TaO2At (Cmcm)

The starting structure is a guess, made by putting other elements into another crystal's structure, with its cell estimated from like compounds, by learned potentials and a fit to DFT's volumes.

How was it computed?
Structure relaxed by rVV10 in our DFT code. Also run on that structure: the hybrid HSE06+D3(BJ) (our DFT code). Relaxed separately: r2SCAN+D3(BJ) (our DFT code).

Computing times, on virtual CPUs of a shared AMD EPYC server
Method | k-points | One run
rVV10 (our DFT code) | 10×9×9 | 85 s on 2 CPUs
r2SCAN+D3(BJ) (our DFT code) | 10×9×9 | 72 s on 2 CPUs
HLE17 (VASP) | 10×9×9 | not given
HISS (our DFT code) | 5×5×5 | 1.8 min on 6 CPUs
HSE06+D3(BJ) (our DFT code) | 5×5×5 | 73 s on 6 CPUs
One run is the wall time to compute the 8-atom cell from scratch, at fixed geometry with those k-points, plus any analysis of its bands, orbitals and charges, which differs between methods.

Spin-orbit coupling splits the 6p bands of At by 2 eV or more, so the gaps, masses and densities of states of a method without it are rough. The geometry comes from the rVV10 functional, which tends to make lattice constants too large, by up to about 3%.

What does the calculation predict?
Band gap (eV): rVV10 gives 0.16, HSE06+D3(BJ) gives 0.86, r2SCAN+D3(BJ) gives 0.41
Formation energy (eV/atom): rVV10 gives −2.264, r2SCAN+D3(BJ) gives −2.357
Volume per atom (Å³): rVV10 gives 20.35, r2SCAN+D3(BJ) gives 19.81
Bulk modulus (GPa): r2SCAN+D3(BJ) gives 63
Harmonic-mean electron mass (m_e): r2SCAN+D3(BJ) gives 0.480

The hybrid HISS in our DFT code disagrees on the band gap, giving 1.16 eV.

What is known of its stability?
At 0 K, rVV10 finds no imaginary vibration at the zone centre.

Where are the atoms?
data_TaO2At
_symmetry_space_group_name_H-M 'Cmcm'
_symmetry_Int_Tables_number 63
_cell_length_a 3.891
_cell_length_b 21.624
_cell_length_c 3.87
_cell_angle_alpha 90
_cell_angle_beta 90
_cell_angle_gamma 90
loop_
_atom_site_label
_atom_site_fract_x
_atom_site_fract_y
_atom_site_fract_z
O1 0 0.4285 0.25
O2 0 0.0318 0.25
Ta1 0 0.0644 0.75
At1 0 0.176 0.25